Relaxed structures from a DFT study of interstitial O in a stack of orthorhombic Hf0.5Zr0.5O2 between W(001) electrodes with 6.0 more O per nm²

They can include metastable forms and reference structures, such as a clean host or a free molecule. Learned potentials proposed many of the starting structures, and made any amorphous part.

A periodic cell (Hf30O137W78Zr30), relaxed in r2SCAN:
275
Lattice="11.3919 0 0 0.3881 11.6729 0 0.3466 0.543 26.3883" pbc="T T T"
W 0.476 3.214 0.045
W 6.709 6.864 0.03
W 11.203 7.62 -0.001
W 4.1 8.756 0.043
W 8.552 9.448 0.024
W 1.57 10.4 0.002
W 9.992 0.39 0.143
W 3.065 1.57 0.064
W 2.322 5.978 0.071
W 7.061 4.562 1.541
W 1.977 8.215 1.507
W 10.718 9.854 1.527
W 7.795 0.077 1.598
W 0.826 1.013 1.552
W 5.251 1.992 1.566
W 9.611 2.697 1.599
W 2.671 3.769 1.584
W 11.435 5.387 1.57
W 4.505 6.468 1.584
W 8.888 7.171 1.562
W 6.341 9.139 1.557
W 3.857 11.008 1.561
W 6.693 6.831 3.149
W 10.004 0.533 3.209
W 3.084 1.54 3.19
W 7.434 2.323 3.187
W 0.446 3.225 3.194
W 4.875 4.18 3.157
W 9.217 4.944 3.166
W 2.275 5.943 3.172
W 10.934 7.457 3.163
W 4.163 8.683 3.161
W 8.542 9.499 3.167
W 1.763 10.702 3.174
W 6.016 11.364 3.167
O 0.625 9.096 3.29
W 4.476 6.402 4.644
W 0.849 1.051 4.733
W 5.262 1.913 4.746
W 9.63 2.766 4.748
W 2.664 3.713 4.683
W 7.049 4.562 4.709
W 11.442 5.44 4.728
W 8.861 7.244 4.705
W 1.936 8.191 4.668
W 6.352 9.086 4.7
W 10.775 10.001 4.723
W 3.847 10.931 4.692
W 8.204 11.762 4.765
W 9.969 0.617 6.349
W 4.849 4.162 6.31
W 9.226 4.995 6.298
W 2.273 5.944 6.286
W 6.647 6.798 6.263
W 11.093 7.71 6.294
W 4.119 8.626 6.301
W 8.614 9.553 6.321
W 1.652 10.461 6.307
W 6.016 11.266 6.335
W 3.09 1.433 6.352
W 7.417 2.327 6.362
W 0.463 3.281 6.379
W 4.436 6.433 7.65
W 2.688 3.711 7.686
W 10.85 10.107 7.748
W 0.787 0.994 7.813
W 8.758 7.203 7.801
W 1.78 8.063 7.77
W 6.442 9.028 7.798
W 3.832 10.797 7.759
W 5.391 1.851 7.923
W 7.121 4.614 7.893
W 11.3 5.691 7.93
W 9.703 2.937 7.964
W 8.151 11.516 8.123
O 6.176 0.698 9.315
O 9.855 6.376 9.297
O 11.831 11.43 9.344
O 8.39 3.849 9.354
O 1.709 1.761 9.512
O 2.767 4.249 9.523
O 7.738 7.83 9.495
O 10.611 9.072 9.451
O 5.504 9.266 9.518
O 8.87 1.031 9.552
O 4.25 6.697 9.557
O 6.332 5.198 9.748
O 3.369 10.634 9.692
O 4.891 2.832 9.846
O 1.783 8.179 9.782
O 10.67 2.974 9.881
O 0.628 5.551 9.92
O 8.248 10.47 9.969
Zr 3.685 8.514 10.439
Zr 8.118 5.892 10.463
Zr 11.33 7.416 10.547
Zr 10.187 10.821 10.528
Zr 1.077 3.663 10.597
Zr 4.441 4.872 10.587
Zr 2.122 11.846 10.762
Zr 8.905 2.469 10.924
Zr 7.019 9.163 10.951
Zr 5.255 1.292 11.071
O 7.095 1.888 11.872
O 8.247 4.337 11.939
O 9.791 6.492 11.881
O 3.677 6.681 11.907
O 10.612 9.044 11.924
O 6.231 11.126 11.898
O 0.606 11.19 11.94
O 1.245 1.93 12.022
O 2.879 4.118 11.973
O 5.178 8.782 11.965
O 3.426 0.519 12.071
O 7.295 7.271 12.097
O 2.78 9.654 12.191
O 9.247 0.368 12.258
O 5.598 5.043 12.409
O 1.076 7.375 12.425
O 0.466 4.654 12.473
O 10.048 2.724 12.637
O 8.15 9.703 12.628
O 4.879 2.48 12.743
Hf 2.138 5.775 13.138
Hf 5.359 6.985 13.147
Hf 4.56 10.414 13.143
Hf 9.967 4.729 13.208
Hf 9.165 8.038 13.2
Hf 0.93 9.346 13.151
Hf 7.845 11.686 13.205
Hf 11.084 1.091 13.277
Hf 2.908 2.425 13.27
Hf 6.628 3.506 13.259
O 7.266 1.738 14.429
O 3.665 6.547 14.447
O 5.17 8.74 14.42
O 0.673 11.035 14.45
O 6.06 11.247 14.418
O 1.207 1.872 14.533
O 2.763 4.06 14.526
O 8.154 4.254 14.48
O 9.678 6.384 14.465
O 10.584 8.863 14.468
O 3.385 10.495 14.842
O 6.105 6.116 14.913
O 7.898 8.114 14.922
O 1.643 8.449 14.925
O 9.952 1.126 15.017
O 3.645 1.431 14.981
O 10.581 3.825 15.048
O 1.014 5.813 14.962
O 8.518 10.834 14.994
O 5.545 3.51 15.085
Zr 5.545 1.454 15.727
Zr 3.503 8.436 15.732
Zr 6.829 9.67 15.708
Zr 8.881 2.695 15.753
Zr 1.057 3.803 15.812
Zr 4.388 5.024 15.786
Zr 7.961 6.115 15.755
Zr 11.342 7.326 15.764
Zr 10.4 10.773 15.783
Zr 2.37 11.991 15.801
O 7.351 1.931 17.006
O 8.24 4.444 17.03
O 9.776 6.622 17.017
O 3.776 6.798 17.039
O 5.308 8.953 16.994
O 10.705 9.104 17.021
O 0.809 11.305 17.009
O 6.196 11.441 16.983
O 1.356 2.128 17.086
O 2.883 4.302 17.104
O 2.856 9.504 17.428
O 3.144 0.4 17.544
O 4.906 2.428 17.521
O 10.056 2.74 17.53
O 0.43 4.814 17.544
O 5.59 5.085 17.519
O 7.331 7.122 17.512
O 1.127 7.398 17.511
O 8.025 9.733 17.464
O 9.791 11.777 17.548
Hf 7.881 11.742 18.247
Hf 11.127 1.181 18.302
Hf 3.032 2.426 18.346
Hf 6.633 3.494 18.262
Hf 9.919 4.755 18.291
Hf 5.451 7.074 18.315
Hf 9.048 8.163 18.279
Hf 0.988 9.425 18.26
Hf 4.603 10.485 18.272
Hf 2.143 5.835 18.364
O 7.256 1.74 19.546
O 10.575 8.906 19.542
O 0.693 11.071 19.519
O 6.113 11.217 19.524
O 1.236 1.869 19.642
O 8.15 4.224 19.562
O 9.64 6.417 19.562
O 3.676 6.516 19.621
O 5.143 8.737 19.552
O 2.698 4.04 19.677
O 9.968 1.182 20.027
O 3.706 1.434 20.049
O 5.451 3.504 19.965
O 10.619 3.821 20.014
O 6.111 6.134 20.047
O 7.889 8.176 20.014
O 1.655 8.453 19.958
O 3.413 10.481 20.002
O 8.541 10.806 19.987
O 0.982 5.83 20.091
Zr 5.595 1.443 20.794
Zr 8.91 2.711 20.842
Zr 11.309 7.393 20.819
Zr 10.391 10.811 20.773
Zr 2.412 12.002 20.846
Zr 4.423 4.962 20.905
Zr 7.952 6.16 20.867
Zr 3.47 8.482 20.867
Zr 6.859 9.707 20.872
Zr 1.01 3.797 20.979
O 8.262 4.487 22.139
O 9.815 6.671 22.143
O 5.309 9.014 22.135
O 10.696 9.195 22.123
O 0.827 11.256 22.05
O 6.24 11.497 22.097
O 7.416 1.983 22.192
O 3.768 6.834 22.229
O 1.41 2.102 22.291
O 2.91 4.332 22.319
O 4.985 2.6 22.398
O 10.3 2.909 22.428
O 1.223 7.6 22.436
O 5.736 5.163 22.499
O 8.14 9.841 22.516
O 9.816 11.985 22.468
O 3.642 12.108 22.55
O 0.484 5.019 22.624
O 7.368 7.287 22.57
O 2.861 9.568 22.551
Hf 11.086 1.172 23.238
Hf 9.944 4.829 23.349
Hf 2.142 6.065 23.342
Hf 0.959 9.568 23.337
Hf 3.232 2.39 23.356
Hf 6.65 3.544 23.392
Hf 5.518 7.1 23.375
Hf 9.126 8.241 23.434
Hf 4.617 10.511 23.433
Hf 7.914 11.793 23.393
O 9.361 6.371 24.637
O 10.824 8.77 24.624
O 6.268 11.021 24.6
O 0.939 11.322 24.593
O 5.122 3.76 24.732
O 8.284 3.888 24.693
O 5.015 8.611 24.667
O 3.645 5.958 24.816
O 9.085 10.994 24.839
O 4.075 1.264 24.87
O 6.992 1.648 24.864
O 10.155 1.752 24.873
O 2.083 3.014 24.976
O 6.318 6.191 25.02
O 1.466 7.251 24.998
O 11.015 4.494 25.069
O 7.966 8.602 25.076
O 3.269 10.303 25.058
W 5.188 4.843 26.296
W 6.337 12.021 26.3
W 7.802 2.887 26.366
W 9.63 5.471 26.373

A periodic cell (Hf30O137W78Zr30), relaxed in r2SCAN:
275
Lattice="11.3919 0 0 0.3881 11.6729 0 0.3466 0.543 26.3883" pbc="T T T"
W 0.376 3.126 0.01
W 6.63 6.823 0.017
W 4.013 8.732 0.043
W 8.32 9.373 0.025
W 2.936 1.462 0.089
W 2.255 5.892 0.074
W 7.64 0.061 1.54
W 5.153 1.984 1.55
W 7.005 4.578 1.512
W 8.866 7.222 1.538
W 1.856 8.179 1.544
W 10.657 9.828 1.524
W 0.748 0.93 1.583
W 9.54 2.698 1.566
W 2.588 3.711 1.551
W 11.38 5.39 1.576
W 4.432 6.449 1.55
W 6.231 9.116 1.552
W 3.726 10.923 1.586
W 9.884 0.453 2.895
W 4.805 4.149 3.129
W 9.194 4.978 3.136
W 6.647 6.824 3.131
W 2.956 1.449 3.171
W 7.365 2.323 3.159
W 0.381 3.209 3.166
W 2.211 5.921 3.158
W 11.033 7.689 3.15
W 4.059 8.645 3.16
W 8.464 9.5 3.151
W 1.493 10.409 3.161
W 5.906 11.347 3.166
W 4.426 6.367 4.618
W 0.777 1.003 4.747
W 5.173 1.9 4.723
W 9.575 2.795 4.741
W 2.59 3.671 4.652
W 7.003 4.56 4.678
W 11.399 5.464 4.698
W 8.823 7.266 4.668
W 1.863 8.171 4.657
W 6.259 9.065 4.674
W 10.69 9.922 4.678
W 3.714 10.886 4.676
W 8.049 11.736 4.743
O 10.101 0.701 4.852
W 9.176 5.029 6.248
W 6.6 6.801 6.245
W 11.024 7.736 6.243
W 3.011 1.402 6.316
W 4.797 4.148 6.286
W 2.214 5.917 6.263
W 4.046 8.609 6.289
W 8.533 9.542 6.326
W 1.562 10.406 6.309
W 5.922 11.25 6.301
W 7.306 2.349 6.353
W 0.425 3.292 6.368
W 9.735 0.714 6.777
W 4.39 6.407 7.63
W 2.656 3.685 7.668
W 0.735 0.935 7.833
W 8.714 7.199 7.798
W 1.692 7.99 7.796
W 6.351 9.032 7.771
W 10.773 10.041 7.763
W 3.731 10.763 7.752
W 5.306 1.83 7.923
W 7.076 4.618 7.889
W 11.276 5.726 7.939
W 9.691 3.033 8.008
W 8.05 11.472 8.184
O 6.102 0.686 9.329
O 9.841 6.369 9.277
O 8.356 3.867 9.373
O 11.828 11.402 9.401
O 1.672 1.749 9.519
O 2.743 4.231 9.503
O 4.205 6.666 9.538
O 7.747 7.8 9.529
O 10.576 9.036 9.47
O 5.488 9.225 9.523
O 8.829 0.993 9.609
O 3.347 10.604 9.691
O 6.307 5.196 9.756
O 1.76 8.162 9.802
O 4.864 2.827 9.864
O 10.636 3.006 9.898
O 0.599 5.524 9.917
O 8.219 10.455 10.008
Zr 3.67 8.484 10.439
Zr 8.104 5.875 10.466
Zr 1.074 3.644 10.602
Zr 4.423 4.854 10.583
Zr 11.319 7.39 10.563
Zr 10.176 10.794 10.556
Zr 2.108 11.829 10.768
Zr 8.894 2.449 10.95
Zr 7.007 9.131 10.96
Zr 5.237 1.288 11.093
O 7.083 1.879 11.886
O 9.781 6.479 11.881
O 3.67 6.669 11.902
O 10.612 9.033 11.937
O 6.218 11.116 11.909
O 1.238 1.92 12.03
O 2.87 4.103 11.967
O 8.24 4.324 11.954
O 5.166 8.764 11.968
O 0.604 11.177 11.968
O 3.42 0.513 12.081
O 7.29 7.256 12.121
O 2.78 9.645 12.199
O 9.249 0.36 12.278
O 5.587 5.032 12.413
O 1.073 7.364 12.443
O 0.466 4.649 12.479
O 8.142 9.69 12.638
O 10.046 2.713 12.652
O 4.875 2.478 12.766
Hf 2.142 5.766 13.143
Hf 5.359 6.974 13.148
Hf 4.563 10.401 13.144
Hf 9.967 4.722 13.213
Hf 9.168 8.033 13.209
Hf 0.934 9.34 13.162
Hf 7.84 11.678 13.209
Hf 11.09 1.083 13.293
Hf 2.906 2.416 13.279
Hf 6.628 3.506 13.27
O 7.275 1.734 14.435
O 3.673 6.544 14.45
O 5.184 8.737 14.425
O 6.066 11.243 14.43
O 1.218 1.864 14.544
O 2.773 4.057 14.525
O 8.163 4.25 14.49
O 9.687 6.378 14.468
O 10.592 8.857 14.476
O 0.681 11.028 14.468
O 3.397 10.495 14.847
O 6.121 6.115 14.912
O 7.916 8.115 14.94
O 1.66 8.45 14.934
O 9.968 1.126 15.037
O 3.658 1.434 14.993
O 1.03 5.811 14.971
O 8.533 10.836 14.996
O 5.56 3.51 15.098
O 10.598 3.826 15.053
Zr 5.561 1.453 15.733
Zr 3.518 8.443 15.739
Zr 6.848 9.673 15.713
Zr 8.9 2.698 15.759
Zr 1.073 3.804 15.818
Zr 4.408 5.029 15.788
Zr 7.975 6.118 15.763
Zr 11.364 7.328 15.768
Zr 10.411 10.776 15.795
Zr 2.394 11.989 15.814
O 7.377 1.932 17.01
O 8.27 4.448 17.034
O 9.802 6.624 17.017
O 3.799 6.803 17.044
O 5.336 8.956 17.003
O 10.732 9.108 17.022
O 0.833 11.311 17.022
O 6.222 11.445 16.997
O 1.383 2.132 17.094
O 2.911 4.304 17.104
O 2.888 9.518 17.434
O 4.941 2.435 17.53
O 10.087 2.75 17.539
O 5.622 5.098 17.514
O 7.364 7.132 17.524
O 1.154 7.41 17.517
O 8.061 9.748 17.467
O 3.177 0.407 17.551
O 0.466 4.823 17.551
O 9.824 11.786 17.567
Hf 11.163 1.192 18.311
Hf 3.066 2.433 18.345
Hf 6.665 3.507 18.257
Hf 9.955 4.764 18.29
Hf 5.478 7.09 18.318
Hf 9.088 8.179 18.275
Hf 1.014 9.445 18.262
Hf 4.643 10.492 18.283
Hf 7.913 11.749 18.256
Hf 2.183 5.849 18.36
O 7.304 1.758 19.545
O 10.615 8.929 19.535
O 0.731 11.091 19.532
O 6.161 11.217 19.541
O 8.189 4.247 19.561
O 9.686 6.437 19.554
O 3.715 6.526 19.625
O 5.18 8.748 19.564
O 1.279 1.885 19.651
O 2.745 4.053 19.674
O 10.016 1.211 20.046
O 3.756 1.446 20.046
O 5.497 3.524 19.96
O 10.662 3.843 20.024
O 6.154 6.153 20.042
O 7.942 8.208 20.018
O 1.701 8.474 19.953
O 3.455 10.502 20.007
O 8.588 10.837 20.012
O 1.032 5.846 20.093
Zr 5.645 1.455 20.785
Zr 8.953 2.742 20.84
Zr 7.996 6.18 20.844
Zr 11.358 7.418 20.801
Zr 10.436 10.855 20.798
Zr 4.47 4.976 20.909
Zr 3.508 8.507 20.873
Zr 6.93 9.731 20.915
Zr 2.472 12.026 20.859
Zr 1.072 3.815 20.969
O 8.288 4.52 22.14
O 9.865 6.687 22.127
O 10.747 9.212 22.1
O 0.891 11.29 22.061
O 6.322 11.541 22.11
O 7.473 2.013 22.191
O 3.817 6.865 22.24
O 5.357 9.068 22.153
O 1.488 2.138 22.291
O 2.962 4.345 22.325
O 5.05 2.628 22.371
O 1.278 7.626 22.419
O 10.318 2.94 22.451
O 5.778 5.199 22.493
O 7.408 7.346 22.522
O 2.912 9.607 22.544
O 9.888 12.035 22.515
O 3.323 0.471 22.573
O 0.525 5.027 22.617
O 8.231 9.903 22.569
Hf 11.195 1.258 23.24
Hf 9.976 4.863 23.34
Hf 2.168 6.072 23.332
Hf 5.576 7.145 23.34
Hf 1 9.587 23.308
Hf 3.344 2.412 23.402
Hf 6.688 3.571 23.398
Hf 9.181 8.239 23.417
Hf 7.981 11.872 23.401
Hf 4.658 10.54 23.48
O 9.315 6.412 24.605
O 10.849 8.781 24.593
O 6.399 11.005 24.591
O 0.906 11.274 24.603
O 5.067 3.739 24.667
O 8.329 3.902 24.716
O 5.017 8.617 24.671
O 6.995 1.714 24.8
O 3.602 5.882 24.847
O 4.19 1.202 24.92
O 10.77 1.95 25.015
O 2.098 2.891 24.987
O 6.305 6.178 24.975
O 1.408 7.166 24.988
O 7.948 8.661 25.027
O 3.239 10.31 25.043
O 9.334 11.293 24.98
O 11.019 4.608 25.065
W 10.066 0.639 26.296
W 5.125 4.804 26.263
W 6.185 12.012 26.283
W 7.742 2.877 26.363
W 9.601 5.511 26.354
W 11.498 8.096 26.369
W 1.856 10.98 26.377

A periodic cell (Hf30O137W78Zr30), relaxed in r2SCAN:
275
Lattice="11.3919 0 0 0.3881 11.6729 0 0.3466 0.543 26.3883" pbc="T T T"
W 9.316 4.968 0.007
W 6.734 6.889 0.031
W 4.091 8.755 0.035
W 8.508 9.465 0.028
W 9.913 0.414 0.111
W 2.993 1.535 0.114
W 0.455 3.212 0.085
W 2.339 5.95 0.057
W 0.735 0.924 1.547
W 7.08 4.598 1.53
W 1.919 8.227 1.532
W 6.306 9.162 1.54
W 7.728 0.09 1.577
W 5.21 2.001 1.564
W 9.582 2.708 1.591
W 2.666 3.793 1.56
W 11.433 5.435 1.591
W 4.503 6.5 1.559
W 8.931 7.224 1.568
W 10.697 9.878 1.555
W 3.775 10.975 1.573
W 4.896 4.206 3.136
W 6.714 6.862 3.131
W 4.127 8.693 3.149
W 9.927 0.506 3.201
W 3.02 1.482 3.175
W 7.405 2.351 3.168
W 0.403 3.243 3.179
W 9.254 5.008 3.166
W 2.281 6.002 3.157
W 11.094 7.71 3.162
W 8.521 9.524 3.152
W 1.529 10.414 3.165
W 5.946 11.378 3.159
O 1.712 2.36 4.517
W 4.52 6.466 4.633
W 0.606 0.77 4.749
W 5.231 1.928 4.745
W 9.597 2.777 4.748
W 2.816 3.958 4.668
W 7.063 4.591 4.703
W 11.447 5.494 4.721
W 8.882 7.276 4.687
W 1.91 8.203 4.666
W 6.325 9.11 4.676
W 10.691 9.93 4.696
W 3.756 10.901 4.682
W 7.745 0.099 4.757
W 7.377 2.34 6.346
W 4.877 4.208 6.32
W 9.216 5.031 6.286
W 2.263 5.988 6.296
W 6.661 6.837 6.253
W 11.077 7.734 6.285
W 4.105 8.641 6.289
W 8.57 9.535 6.306
W 1.577 10.392 6.321
W 5.972 11.255 6.308
W 9.891 0.584 6.367
W 3.093 1.379 6.412
W 0.382 3.306 6.45
W 2.681 3.742 7.667
W 4.445 6.473 7.651
W 0.746 0.971 7.817
W 8.762 7.213 7.816
W 1.764 8.074 7.797
W 6.404 9.068 7.786
W 10.776 10.067 7.772
W 3.774 10.835 7.756
W 5.315 1.862 7.91
W 7.139 4.635 7.901
W 11.322 5.682 7.936
W 9.684 2.923 7.977
W 8.1 11.519 8.123
O 6.128 0.69 9.296
O 9.866 6.358 9.293
O 8.381 3.865 9.366
O 11.792 11.412 9.358
O 8.836 1.056 9.53
O 1.674 1.742 9.509
O 2.76 4.231 9.512
O 7.776 7.816 9.542
O 10.556 9.046 9.464
O 5.507 9.248 9.517
O 4.232 6.694 9.562
O 6.331 5.218 9.747
O 3.368 10.635 9.696
O 4.89 2.833 9.84
O 1.767 8.195 9.81
O 10.659 2.972 9.885
O 0.634 5.538 9.916
O 8.215 10.493 9.978
Zr 3.678 8.511 10.445
Zr 8.126 5.886 10.471
Zr 10.159 10.812 10.541
Zr 1.076 3.647 10.598
Zr 4.438 4.868 10.577
Zr 11.324 7.403 10.554
Zr 2.108 11.834 10.767
Zr 8.9 2.466 10.933
Zr 7.019 9.15 10.958
Zr 5.249 1.284 11.065
O 7.086 1.885 11.867
O 8.247 4.328 11.949
O 9.792 6.484 11.884
O 3.673 6.678 11.91
O 10.617 9.037 11.926
O 6.225 11.124 11.905
O 1.244 1.923 12.023
O 2.878 4.11 11.965
O 5.177 8.777 11.965
O 0.596 11.184 11.95
O 3.42 0.514 12.068
O 7.295 7.266 12.124
O 9.238 0.381 12.249
O 2.778 9.652 12.196
O 5.594 5.035 12.403
O 1.072 7.366 12.434
O 0.467 4.647 12.47
O 10.052 2.72 12.643
O 8.165 9.706 12.617
O 4.876 2.474 12.741
Hf 2.14 5.767 13.138
Hf 5.359 6.979 13.148
Hf 4.559 10.41 13.145
Hf 9.97 4.721 13.214
Hf 9.165 8.033 13.204
Hf 0.929 9.34 13.155
Hf 7.84 11.685 13.206
Hf 11.085 1.087 13.283
Hf 2.91 2.419 13.27
Hf 6.623 3.503 13.261
O 7.264 1.734 14.428
O 5.172 8.735 14.419
O 6.061 11.242 14.422
O 1.209 1.865 14.536
O 2.765 4.054 14.524
O 8.155 4.248 14.484
O 9.679 6.379 14.468
O 3.666 6.54 14.45
O 10.586 8.857 14.47
O 0.674 11.029 14.455
O 3.388 10.491 14.845
O 6.108 6.109 14.912
O 7.902 8.112 14.925
O 1.646 8.445 14.93
O 9.951 1.12 15.017
O 3.649 1.426 14.98
O 1.016 5.806 14.962
O 8.522 10.83 14.989
O 5.544 3.505 15.084
O 10.586 3.821 15.05
Zr 5.547 1.451 15.73
Zr 3.507 8.432 15.734
Zr 6.834 9.666 15.709
Zr 8.884 2.691 15.755
Zr 1.061 3.798 15.815
Zr 4.39 5.02 15.788
Zr 7.963 6.11 15.756
Zr 11.348 7.321 15.765
Zr 10.402 10.768 15.786
Zr 2.377 11.987 15.805
O 7.356 1.928 17.006
O 8.245 4.44 17.032
O 9.782 6.617 17.018
O 3.781 6.793 17.041
O 5.315 8.95 16.994
O 10.712 9.1 17.019
O 0.815 11.303 17.009
O 6.203 11.438 16.987
O 1.366 2.125 17.091
O 2.889 4.297 17.108
O 2.865 9.502 17.43
O 3.154 0.397 17.546
O 4.914 2.426 17.525
O 10.065 2.736 17.527
O 0.438 4.813 17.543
O 5.599 5.081 17.516
O 7.339 7.121 17.512
O 1.134 7.393 17.512
O 8.035 9.731 17.464
O 9.8 11.775 17.55
Hf 7.89 11.739 18.249
Hf 11.14 1.179 18.304
Hf 6.641 3.492 18.265
Hf 9.927 4.751 18.289
Hf 5.459 7.071 18.314
Hf 9.058 8.161 18.278
Hf 0.995 9.423 18.259
Hf 4.615 10.482 18.274
Hf 3.04 2.424 18.353
Hf 2.149 5.83 18.368
O 7.269 1.737 19.546
O 10.587 8.904 19.536
O 0.704 11.068 19.515
O 6.129 11.209 19.528
O 8.162 4.221 19.563
O 9.65 6.414 19.564
O 3.688 6.51 19.621
O 5.154 8.733 19.55
O 1.251 1.859 19.651
O 2.706 4.034 19.686
O 9.98 1.181 20.025
O 5.463 3.502 19.969
O 10.637 3.814 20
O 6.126 6.131 20.041
O 7.906 8.175 20.02
O 1.669 8.449 19.953
O 3.43 10.48 20.006
O 8.555 10.804 19.991
O 3.727 1.427 20.052
O 0.994 5.825 20.098
Zr 5.614 1.438 20.799
Zr 8.93 2.713 20.838
Zr 11.319 7.391 20.813
Zr 10.406 10.815 20.77
Zr 4.432 4.959 20.909
Zr 7.961 6.157 20.87
Zr 3.483 8.476 20.861
Zr 6.883 9.708 20.882
Zr 2.444 12.003 20.858
Zr 1.013 3.79 20.993
O 0.847 11.253 22.038
O 8.284 4.484 22.14
O 9.834 6.663 22.147
O 5.327 9.007 22.132
O 10.707 9.192 22.11
O 6.262 11.493 22.098
O 7.438 1.978 22.189
O 3.784 6.833 22.224
O 1.444 2.103 22.3
O 2.93 4.327 22.337
O 5.005 2.595 22.403
O 10.338 2.919 22.404
O 1.24 7.603 22.427
O 5.762 5.17 22.487
O 2.88 9.571 22.542
O 8.164 9.853 22.538
O 9.839 11.994 22.47
O 0.499 5.017 22.635
O 7.385 7.296 22.567
O 3.667 12.117 22.581
Hf 11.122 1.18 23.224
Hf 2.152 6.067 23.339
Hf 0.972 9.57 23.316
Hf 3.267 2.395 23.393
Hf 6.67 3.544 23.384
Hf 9.956 4.83 23.366
Hf 5.534 7.101 23.372
Hf 9.149 8.235 23.431
Hf 4.638 10.497 23.432
Hf 7.938 11.805 23.406
O 9.357 6.382 24.64
O 10.845 8.776 24.605
O 6.284 11.034 24.596
O 0.943 11.313 24.576
O 5.136 3.786 24.712
O 8.297 3.887 24.688
O 5.028 8.621 24.66
O 3.668 5.97 24.805
O 4.132 1.29 24.931
O 6.985 1.678 24.851
O 10.264 1.831 24.861
O 9.146 11.087 24.884
O 2.08 2.969 25.01
O 6.348 6.209 25.016
O 1.455 7.215 24.997
O 11.036 4.53 25.092
O 7.983 8.642 25.07
O 3.271 10.312 25.05
W 5.221 4.854 26.281
W 6.261 12.045 26.293
W 7.766 2.905 26.358
W 11.557 8.162 26.375
W 1.89 10.941 26.371
